Relaxed surfaces of RuCd2Cl6 (R-3)

Miller indices refer to the conventional cell with roughly a = 6.5 Å, c = 16.9 Å. A slab's termination, or an adsorbate's site, needn't be the most stable one. Unless it was free, the lattice is the bulk crystal's, which may come from another functional.

A (0001) slab (6 Cd, 18 Cl and 3 Ru atoms), relaxed in r2SCAN+rVV10:
27
Lattice="6.5119 0 0 -3.2559 5.6395 0 0 0 28.3324" pbc="T T F"
Cl -0.974 1.721 7.176
Cl 2.252 3.935 7.176
Cl -1.278 5.623 7.176
Ru 0 0 8.532
Cd 3.256 1.88 8.497
Cd 0 3.76 8.575
Cl 4.535 0.02 9.885
Cl 1.006 1.702 9.885
Cl 4.227 3.917 9.885
Cl -1.02 2.064 12.815
Cl 1.978 3.724 12.815
Cl -0.958 5.491 12.815
Cd 0 0 14.098
Cd 3.256 1.88 14.234
Ru 0 3.76 14.166
Cl 0.958 2.029 15.518
Cl -1.978 3.796 15.518
Cl 1.02 5.455 15.518
Cl 2.25 0.178 18.447
Cl 5.233 1.86 18.447
Cl 2.285 3.602 18.447
Cd 0 0 19.835
Ru 3.256 1.88 19.801
Cd 0 3.76 19.758
Cl 4.23 0.159 21.156
Cl 1.278 1.897 21.156
Cl 4.259 3.584 21.156
